Relaxed structures from a DFT study of Si on Ga's site at the As core of the 90° Shockley partial in GaAs (F-43m)

They can include metastable forms and reference structures, such as a clean host or a free molecule. Learned potentials proposed many of the starting structures, and made any amorphous part.

The defect in the dipole's cell (As288Ga287Si, charge +1), relaxed in r2SCAN:
576
Lattice="19.6274 -19.6999 0.0151 21.968 19.6999 -0.0305 0 0 16.0337" pbc="T T T"
Ga 22.724 -16 0.01
As 15.683 -13.529 0.009
As 22.623 -13.541 0.007
Ga 18.006 -12.707 0.01
As 10.983 -10.251 0.021
As 17.974 -10.247 0.007
As 24.875 -10.24 0.001
Ga 20.293 -9.432 0.005
As 20.336 -6.973 0.001
As 27.196 -6.998 0.01
Ga 29.48 -6.185 0.022
Ga 8.597 -6.117 0.017
Ga 15.706 -6.137 0
Ga 22.653 -6.149 -0.002
As 36.228 -3.792 -0.011
As 8.504 -3.661 0.017
As 22.762 -3.689 0
As 29.567 -3.738 0.024
Ga 3.811 -2.868 0.014
Ga 18.189 -2.865 0.001
Ga 25.075 -2.856 0.002
As 18.532 -0.421 0.001
Ga 1.106 0.415 0.021
As 35.448 2.829 0.002
As 21.139 2.874 -0.004
As 14.358 3.001 -0.009
Ga 23.468 3.711 -0.006
Ga 37.761 3.714 -0.014
Ga 16.64 3.751 0
As 30.603 6.102 0.029
As 16.709 6.186 0.007
As 23.581 6.164 -0.002
Ga 19.003 6.992 -0.002
Ga 25.911 6.976 0.001
Ga 32.94 6.96 -0.001
As 19.022 9.438 0.004
As 25.947 9.436 -0.002
Ga 14.428 10.203 0.022
Ga 21.32 10.265 -0.006
Ga 28.273 10.26 0.01
As 21.278 12.72 -0.009
As 28.247 12.724 -0.006
Ga 16.676 13.466 -0.016
Ga 23.583 13.543 -0.012
As 23.473 15.998 -0.022
Ga 18.852 16.801 -0.021
As 3.446 -0.417 0.076
Ga 7.908 0.393 0.057
Ga 30.587 3.616 0.081
As 14.383 12.643 0.059
Ga 31.878 -3.007 0.223
Ga 13.887 0.618 0.269
As 32.429 -0.621 0.723
Ga 11.643 0.605 1.302
As 34.723 -0.613 1.742
Ga 12.182 -6.049 1.943
As 12.242 -3.568 1.851
As 28.79 -0.473 1.95
Ga 24.321 0.431 1.935
As 10.97 2.929 1.895
Ga 8.7 7.002 1.946
As 16.983 -16.815 2.01
Ga 19.289 -15.985 2.015
As 19.172 -13.532 2.011
As 26.044 -13.511 1.988
Ga 14.476 -12.741 2.015
Ga 21.477 -12.716 2.009
As 14.47 -10.259 2.008
As 21.44 -10.26 2.007
As 28.304 -10.264 1.992
Ga 30.608 -9.511 2.001
Ga 9.819 -9.388 2.029
Ga 16.805 -9.43 2.013
Ga 23.739 -9.435 2.009
As 30.604 -7.082 1.997
As 16.847 -6.962 2.017
As 23.768 -6.982 2.006
As 9.831 -6.897 2.016
Ga 26.066 -6.17 2.011
Ga 19.184 -6.15 2.009
As 5.024 -3.672 2.026
As 19.306 -3.69 2.016
As 26.164 -3.715 2
Ga 35.108 -3.03 2.009
Ga 21.64 -2.854 2.002
Ga 28.464 -2.925 2.023
Ga 14.684 -2.807 1.979
As 21.97 -0.407 1.984
Ga 17.499 0.414 2.032
Ga 39.274 0.433 1.97
As 4.237 2.868 1.998
As 17.714 2.871 2.005
As 24.635 2.875 1.986
Ga 34.16 3.579 2.007
Ga 6.491 3.746 1.96
Ga 20.016 3.701 2.004
Ga 27.008 3.669 1.995
Ga 13.208 3.824 1.966
As 27.09 6.137 1.998
As 34.104 6.077 1.994
As 13.264 6.247 1.996
As 20.125 6.156 2.004
Ga 29.438 6.944 2.039
Ga 15.571 6.985 2.009
Ga 22.433 6.989 2.003
As 15.575 9.422 2.024
As 22.47 9.446 2.002
As 29.465 9.43 2.013
Ga 17.867 10.242 2.006
Ga 24.786 10.27 2.001
As 17.819 12.69 2.003
As 24.759 12.731 1.996
Ga 20.109 13.524 1.993
Ga 27.079 13.568 2.001
As 20.003 15.978 1.983
Ga 22.285 16.816 1.98
As 21.957 19.272 1.984
Ga 32.887 -6.299 2.115
Ga 7.346 -2.795 2.063
As 15.21 -0.396 2.061
Ga 4.647 0.419 2.064
As 31.71 2.774 2.136
As 32.857 -3.87 2.242
As 7.03 -0.341 2.202
Ga 31.034 0.404 2.453
As 11.755 -0.362 3.632
Ga 11.192 -2.752 3.912
As 38.076 -0.428 3.912
Ga 27.643 0.411 3.903
Ga 35.697 0.421 3.879
Ga 9.857 3.795 3.923
As 9.845 6.229 3.941
As 20.44 -16.825 4.017
Ga 22.732 -15.999 4.02
As 15.679 -13.54 4.014
As 22.618 -13.547 4.014
Ga 18.003 -12.716 4.014
Ga 24.908 -12.728 4.007
As 10.985 -10.26 4.026
As 17.974 -10.258 4.013
As 24.863 -10.28 4.008
Ga 27.154 -9.484 3.998
Ga 13.309 -9.385 4.005
Ga 20.291 -9.44 4.011
As 20.329 -6.982 4.01
As 27.158 -7.049 4.006
As 13.329 -6.897 3.983
Ga 29.462 -6.332 4.011
Ga 22.637 -6.151 4.007
Ga 15.687 -6.107 4.02
Ga 8.675 -6.002 4.027
As 29.463 -3.919 4.002
As 36.237 -3.766 4.031
As 22.759 -3.696 4.003
As 15.78 -3.641 4.029
As 8.7 -3.495 4.03
Ga 3.784 -2.88 4.018
Ga 25.068 -2.869 3.999
Ga 18.16 -2.847 4.017
As 3.442 -0.425 4.017
As 25.346 -0.419 3.974
Ga 1.126 0.42 3.994
Ga 14.051 0.4 4.046
Ga 20.869 0.423 4.023
As 28.15 2.831 4.024
As 14.281 2.878 3.956
As 21.153 2.874 4.003
As 35.419 2.861 3.995
As 7.573 2.994 3.988
Ga 16.576 3.686 4.001
Ga 23.484 3.706 3.996
Ga 37.758 3.703 3.977
As 16.676 6.142 4.012
As 23.595 6.166 4
Ga 32.944 6.948 4.008
Ga 12.132 7.017 4.003
Ga 18.976 6.964 4.006
Ga 25.927 6.985 4.002
As 12.125 9.447 4.01
As 19.005 9.417 4.007
As 25.971 9.455 4.001
Ga 14.435 10.194 4.038
Ga 21.304 10.252 4.005
Ga 28.302 10.3 4.009
As 21.262 12.707 4
As 28.307 12.784 3.999
Ga 16.683 13.484 4.019
Ga 23.567 13.531 3.996
As 23.454 15.985 3.986
Ga 18.852 16.821 3.98
As 18.523 -0.404 4.075
Ga 30.571 3.616 4.131
As 30.599 6.1 4.072
As 14.416 12.623 4.079
Ga 31.67 -3.037 4.242
Ga 8.069 0.604 4.288
As 31.156 -0.636 4.769
Ga 10.308 0.595 5.326
As 28.853 -0.62 5.76
As 34.779 -0.476 5.926
Ga 39.252 0.421 5.927
As 10.94 2.92 5.904
As 16.961 -16.823 6.015
Ga 19.275 -15.996 6.019
As 19.162 -13.541 6.021
As 26.042 -13.509 6.024
Ga 14.513 -12.698 6.019
Ga 21.47 -12.725 6.019
As 21.431 -10.268 6.018
As 28.306 -10.266 5.999
As 14.489 -10.231 6.006
Ga 30.603 -9.486 6.03
Ga 9.82 -9.392 6.03
Ga 16.821 -9.421 6.016
Ga 23.73 -9.446 6.008
As 30.602 -7.055 6.05
As 16.861 -6.962 6.011
As 23.754 -6.995 6.013
As 9.83 -6.902 6.028
Ga 26.052 -6.199 6.002
Ga 12.178 -6.052 6.007
Ga 19.194 -6.149 6.016
As 26.125 -3.755 6.01
As 4.999 -3.702 6.014
As 19.318 -3.694 6.009
As 12.23 -3.565 6.004
Ga 28.419 -3.019 5.977
Ga 21.649 -2.86 6.009
Ga 35.082 -2.937 6.016
Ga 7.306 -2.814 6.013
As 21.986 -0.415 6.018
Ga 24.302 0.443 5.997
As 4.233 2.873 6.012
As 17.693 2.867 6.01
As 24.619 2.885 6.008
Ga 6.498 3.749 6.018
Ga 13.227 3.717 5.972
Ga 20.01 3.689 6.003
Ga 26.976 3.696 6.004
Ga 34.239 3.696 6.037
As 20.12 6.149 6.008
As 13.251 6.172 5.995
As 27.079 6.156 6.015
As 34.158 6.157 6.011
Ga 8.705 6.993 5.961
Ga 15.55 6.96 6.019
Ga 22.432 6.977 6.003
Ga 29.422 6.973 6.049
As 15.568 9.404 6.041
As 22.467 9.435 6.005
As 29.459 9.449 6.022
Ga 17.864 10.223 6.013
Ga 24.783 10.256 6.004
As 17.826 12.669 6.015
As 24.749 12.714 5.998
Ga 20.109 13.53 6.004
Ga 27.066 13.545 5.996
As 20.004 15.988 5.989
Ga 22.288 16.825 5.989
As 21.974 19.285 5.964
Ga 32.895 -6.286 6.092
Ga 14.64 -2.779 6.055
As 6.749 -0.404 6.094
Ga 4.469 0.41 6.054
Ga 17.322 0.421 6.07
As 32.87 -3.854 6.169
As 14.93 -0.328 6.195
As 31.911 2.828 6.151
Ga 32.555 0.451 6.453
As 10.198 -0.39 7.636
Ga 10.815 -2.777 7.912
As 25.504 -0.417 7.939
Ga 27.898 0.41 7.9
Ga 35.934 0.396 7.88
Ga 9.873 3.764 7.924
As 20.432 -16.826 8.026
Ga 22.724 -16 8.026
As 15.684 -13.528 8.027
As 22.623 -13.541 8.023
Ga 18.006 -12.707 8.028
Ga 24.905 -12.686 8.014
As 10.983 -10.251 8.038
As 17.974 -10.247 8.025
As 24.875 -10.24 8.014
Ga 13.317 -9.414 8.014
Ga 20.294 -9.432 8.023
Ga 27.176 -9.448 7.997
As 20.336 -6.973 8.027
As 27.196 -6.997 8.008
As 13.358 -6.941 7.99
Ga 29.481 -6.185 8.032
Ga 8.597 -6.117 8.033
Ga 15.707 -6.137 8.017
Ga 22.654 -6.148 8.024
As 36.226 -3.791 8.004
As 8.504 -3.661 8.033
As 15.832 -3.681 8.011
As 22.763 -3.689 8.019
As 29.568 -3.737 8.018
Ga 3.811 -2.867 8.03
Ga 18.189 -2.865 8.017
Ga 25.076 -2.854 8.002
As 18.532 -0.421 8.016
As 38.227 -0.435 7.965
Ga 1.106 0.415 8.037
Ga 20.85 0.426 7.999
As 28.187 2.849 7.986
As 35.449 2.83 8.019
As 7.629 2.876 7.998
As 21.139 2.874 8.012
As 14.358 3.001 8.005
Ga 23.468 3.711 8.01
Ga 37.762 3.715 8.004
Ga 16.64 3.75 8.015
As 30.603 6.104 8.048
As 9.84 6.201 7.959
As 16.709 6.186 8.021
As 23.581 6.164 8.014
Ga 12.132 6.987 7.999
Ga 19.003 6.992 8.014
Ga 25.911 6.976 8.018
Ga 32.941 6.961 8.016
As 12.124 9.429 8.014
As 19.022 9.438 8.018
As 25.947 9.436 8.015
Ga 14.427 10.204 8.047
Ga 21.32 10.265 8.01
Ga 28.273 10.261 8.027
As 21.278 12.72 8.005
As 28.247 12.724 8.01
Ga 16.676 13.468 8.015
Ga 23.583 13.543 8.003
As 23.473 15.998 7.994
Ga 18.851 16.801 7.996
As 3.446 -0.417 8.094
Ga 7.908 0.393 8.074
Ga 30.587 3.62 8.102
As 14.382 12.645 8.095
Ga 31.878 -3.005 8.222
Ga 13.887 0.618 8.284
As 32.433 -0.622 8.734
Ga 11.644 0.604 9.318
As 34.724 -0.609 9.758
As 12.242 -3.568 9.868
Ga 24.32 0.432 9.948
As 10.97 2.927 9.91
As 16.986 -16.813 10.027
Ga 19.292 -15.983 10.032
As 19.175 -13.53 10.029
As 26.044 -13.51 10.004
Ga 14.476 -12.741 10.032
Ga 21.481 -12.714 10.026
As 14.47 -10.26 10.026
As 21.445 -10.257 10.025
As 28.301 -10.27 9.997
Ga 30.601 -9.527 10.041
Ga 9.819 -9.388 10.046
Ga 16.805 -9.43 10.031
Ga 23.746 -9.434 10.022
As 16.845 -6.962 10.036
As 23.789 -6.98 10.033
As 9.83 -6.897 10.033
Ga 26.087 -6.157 9.999
Ga 19.181 -6.149 10.029
Ga 12.181 -6.05 9.96
As 5.025 -3.671 10.043
As 19.305 -3.689 10.033
As 26.158 -3.708 10.015
Ga 35.116 -3.024 10.024
Ga 21.638 -2.852 10.017
Ga 28.458 -2.946 10.007
Ga 14.684 -2.808 9.995
As 28.792 -0.49 9.972
As 21.968 -0.405 10
Ga 17.498 0.413 10.047
Ga 39.275 0.435 9.986
As 4.237 2.869 10.015
As 17.715 2.87 10.02
As 24.634 2.876 10.003
Ga 34.16 3.577 10.024
Ga 6.492 3.746 9.976
Ga 20.016 3.701 10.019
Ga 27.007 3.669 10.014
Ga 13.211 3.816 9.984
As 27.089 6.137 10.017
As 34.103 6.076 10.011
As 13.271 6.237 10.015
As 20.127 6.155 10.019
Ga 8.703 6.992 9.96
Ga 15.576 6.98 10.026
Ga 22.434 6.989 10.019
As 15.583 9.417 10.041
As 22.471 9.446 10.017
As 29.464 9.431 10.031
Ga 17.874 10.24 10.024
Ga 24.787 10.271 10.017
As 17.831 12.688 10.022
As 24.76 12.731 10.011
Ga 20.118 13.525 10.011
Ga 27.08 13.568 10.017
As 20.005 15.978 9.999
Ga 22.287 16.817 9.997
As 21.958 19.274 10.002
As 30.576 -7.062 10.077
Ga 7.346 -2.795 10.08
As 15.21 -0.397 10.076
Ga 4.648 0.42 10.081
Ga 29.437 6.945 10.057
Ga 32.897 -6.286 10.153
As 32.858 -3.862 10.249
As 7.03 -0.341 10.219
As 31.709 2.769 10.155
Ga 31.037 0.394 10.464
As 11.755 -0.363 11.648
Ga 11.192 -2.752 11.929
As 38.077 -0.427 11.929
Ga 27.64 0.404 11.917
Ga 35.699 0.422 11.896
Ga 9.858 3.791 11.939
As 20.444 -16.82 12.034
Ga 22.737 -15.992 12.037
As 15.68 -13.54 12.031
As 22.627 -13.537 12.031
Ga 18.004 -12.715 12.031
Ga 24.919 -12.717 12.024
As 10.984 -10.261 12.043
As 17.976 -10.257 12.03
As 24.879 -10.259 12.025
Ga 27.187 -9.498 12.015
Ga 13.307 -9.386 12.022
Ga 20.294 -9.439 12.028
As 20.334 -6.981 12.027
As 27.218 -7.027 12.023
As 13.327 -6.897 12
Si 29.468 -6.306 12.032
Ga 15.683 -6.107 12.037
Ga 22.643 -6.148 12.024
Ga 8.675 -6.002 12.044
As 29.463 -3.954 12.026
As 36.239 -3.765 12.047
As 22.756 -3.694 12.02
As 15.778 -3.64 12.046
As 8.7 -3.495 12.047
Ga 3.786 -2.879 12.035
Ga 25.063 -2.864 12.016
Ga 18.159 -2.845 12.034
As 3.443 -0.424 12.034
As 25.341 -0.417 11.99
Ga 1.129 0.423 12.011
Ga 20.867 0.425 12.039
As 28.149 2.824 12.041
As 14.284 2.87 11.973
As 21.152 2.875 12.019
As 35.42 2.861 12.012
As 7.574 2.994 12.005
Ga 16.578 3.682 12.018
Ga 23.482 3.706 12.012
Ga 37.76 3.703 11.994
As 16.681 6.137 12.028
As 9.846 6.225 11.958
As 23.595 6.166 12.017
Ga 32.942 6.946 12.025
Ga 12.137 6.999 12.019
Ga 18.98 6.961 12.022
Ga 25.926 6.988 12.018
As 12.138 9.432 12.026
As 19.011 9.413 12.023
As 25.97 9.457 12.017
Ga 21.309 10.251 12.021
Ga 28.302 10.301 12.026
As 21.27 12.707 12.016
As 28.307 12.784 12.016
Ga 16.7 13.486 12.035
Ga 23.573 13.532 12.013
As 23.455 15.986 12.003
Ga 18.856 16.822 11.996
As 18.521 -0.403 12.091
Ga 14.053 0.395 12.063
Ga 30.569 3.612 12.147
As 30.597 6.097 12.089
Ga 14.449 10.185 12.055
As 14.433 12.616 12.095
Ga 31.695 -3.054 12.26
Ga 8.069 0.603 12.304
As 31.151 -0.66 12.777
Ga 10.308 0.593 13.343
As 28.848 -0.642 13.768
As 34.78 -0.478 13.942
Ga 39.253 0.423 13.945
As 10.94 2.919 13.922
As 16.963 -16.822 14.032
Ga 19.277 -15.995 14.036
As 19.165 -13.539 14.038
As 26.042 -13.508 14.042
Ga 14.511 -12.701 14.035
Ga 21.473 -12.723 14.036
As 21.436 -10.265 14.033
As 28.303 -10.273 14.028
As 14.487 -10.233 14.022
Ga 30.596 -9.504 14.024
Ga 9.819 -9.393 14.046
Ga 16.819 -9.422 14.032
Ga 23.737 -9.445 14.029
As 16.859 -6.962 14.026
As 23.774 -6.994 14.019
As 30.574 -7.039 14.008
As 9.829 -6.902 14.045
Ga 26.073 -6.187 14.048
Ga 12.177 -6.052 14.024
Ga 19.191 -6.149 14.029
As 5 -3.701 14.031
As 19.316 -3.694 14.025
As 26.118 -3.749 14.029
As 12.229 -3.565 14.022
Ga 28.414 -3.039 14.03
Ga 21.647 -2.858 14.027
Ga 35.092 -2.937 14.035
Ga 7.307 -2.814 14.03
As 21.984 -0.413 14.034
Ga 24.298 0.444 14.015
As 4.234 2.874 14.03
As 17.694 2.866 14.028
As 24.617 2.886 14.025
Ga 6.498 3.748 14.034
Ga 13.23 3.708 13.988
Ga 20.01 3.689 14.021
Ga 26.974 3.697 14.017
As 20.121 6.148 14.026
As 13.257 6.16 14.009
As 27.078 6.157 14.03
As 34.155 6.151 14.027
Ga 8.707 6.982 13.981
Ga 15.555 6.953 14.034
Ga 22.433 6.977 14.021
As 22.468 9.435 14.023
As 29.458 9.449 14.039
Ga 17.871 10.22 14.028
Ga 24.784 10.256 14.021
As 17.838 12.667 14.028
As 24.75 12.715 14.016
Ga 20.118 13.531 14.019
Ga 27.067 13.545 14.014
As 20.006 15.988 14.006
Ga 22.29 16.826 14.006
As 21.976 19.286 13.98
Ga 32.907 -6.276 14.088
Ga 14.64 -2.78 14.073
As 6.749 -0.404 14.111
Ga 4.47 0.41 14.071
Ga 17.322 0.421 14.088
Ga 34.235 3.689 14.053
Ga 29.421 6.972 14.065
As 15.576 9.397 14.057
As 32.875 -3.852 14.198
As 14.93 -0.329 14.214
As 31.907 2.814 14.163
Ga 32.552 0.433 14.47
As 10.198 -0.39 15.653
Ga 10.815 -2.777 15.929
Ga 27.891 0.412 15.916
Ga 35.932 0.395 15.9
Ga 9.873 3.763 15.942
As 20.432 -16.826 16.043
Ga 24.905 -12.686 16.035
Ga 13.317 -9.414 16.031
Ga 27.176 -9.449 16.031
As 13.358 -6.942 16.007
As 15.832 -3.681 16.029
As 25.5 -0.419 15.955
As 38.226 -0.435 15.981
Ga 20.85 0.426 16.018
As 28.186 2.85 15.995
As 7.629 2.876 16.015
As 9.84 6.2 15.98
Ga 12.132 6.986 16.002
As 12.125 9.428 16.011
